Relaxed structures: Fm-3m BaTe(100) on Ibam Ba2ZnSb2(010)

2 cells of BaTe(100) on 1 of Ba2ZnSb2(010), with [010] along [001]; the film is strained by +2.6% and −0.7% in the plane and +0.0% along its normal. The learned potential PET-MAD placed the film on the substrate, for up to three pairs of terminations. DFT then relaxed up to 6 Å on each side of the interface, with the rest of the substrate held and the rest of the film rigid, and the same atoms of each slab alone.

The interface (28 Ba, 16 Sb, 12 Te and 8 Zn atoms), relaxed in r2SCAN+rVV10:
64
Lattice="6.9684 0 0 0 7.2047 0 0 0 60.48" pbc="T T F"
Ba 3.49 1.533 7.3
Ba 0.003 5.69 7.298
Sb 0.005 2.134 7.645
Sb 3.488 5.096 7.644
Zn 1.747 3.612 9.215
Zn 5.229 3.614 9.216
Sb 3.49 2.128 10.733
Sb 0.005 5.089 10.734
Ba 0.007 1.453 11.143
Ba 3.486 5.762 11.146
Ba 3.484 2.139 14.314
Ba 0 5.066 14.314
Sb 0 1.48 14.688
Sb 3.484 5.725 14.688
Zn 1.742 0 16.253
Zn 5.226 0 16.253
Sb 3.484 1.48 17.819
Sb 0 5.725 17.819
Ba 0 2.139 18.192
Ba 3.484 5.066 18.192
Ba 3.484 1.464 21.401
Ba 0 5.741 21.401
Sb 0 2.123 21.775
Sb 3.484 5.082 21.775
Zn 1.742 3.602 23.34
Zn 5.226 3.602 23.34
Sb 3.484 2.123 24.905
Sb 0 5.082 24.905
Ba 0 1.464 25.279
Ba 3.484 5.741 25.279
Ba 3.48 2.114 28.494
Ba 6.965 5.065 28.491
Sb 6.964 1.443 28.839
Sb 3.48 5.734 28.838
Zn 1.737 7.19 30.416
Zn 5.221 7.189 30.415
Sb 3.479 1.48 31.992
Sb 6.964 5.69 31.991
Ba 6.963 2.073 32.293
Ba 3.479 5.098 32.293
Ba 3.481 1.693 35.66
Te 6.965 1.854 35.737
Te 3.48 5.306 35.736
Ba 6.965 5.468 35.661
Te 3.482 1.756 39.191
Ba 6.966 1.79 39.206
Ba 3.482 5.362 39.206
Te 6.966 5.395 39.191
Ba 3.482 1.774 42.703
Te 6.966 1.774 42.703
Te 3.482 5.377 42.703
Ba 6.966 5.377 42.703
Te 3.482 1.774 46.214
Ba 6.966 1.774 46.214
Ba 3.482 5.377 46.214
Te 6.966 5.377 46.214
Te 0.001 1.777 49.706
Ba 3.485 1.778 49.73
Ba 0.001 5.381 49.73
Te 3.486 5.379 49.706
Ba 0 1.776 53.119
Ba 3.484 5.379 53.119
Te 3.485 1.778 53.202
Te 0.001 5.38 53.202

The strained slab of Fm-3m BaTe(100) alone (12 Ba and 12 Te atoms), relaxed in r2SCAN+rVV10:
24
Lattice="6.9684 0 0 0 7.2047 0 0 0 30.72" pbc="T T F"
Te 0.001 1.775 6.617
Te 3.486 5.377 6.617
Ba 3.484 1.772 6.699
Ba 0 5.374 6.699
Te 3.483 1.773 10.112
Ba 6.967 1.771 10.088
Ba 3.482 5.373 10.088
Te 6.968 5.375 10.112
Ba 3.483 1.77 13.604
Te 6.967 1.77 13.604
Te 3.483 5.373 13.604
Ba 6.967 5.373 13.604
Te 3.483 1.77 17.115
Ba 6.967 1.77 17.115
Ba 3.483 5.373 17.115
Te 6.967 5.373 17.115
Te 0.002 1.773 20.607
Ba 3.486 1.774 20.631
Ba 0.001 5.377 20.631
Te 3.486 5.375 20.607
Ba 0 1.772 24.02
Ba 3.484 5.375 24.02
Te 3.486 1.774 24.103
Te 0.002 5.376 24.103
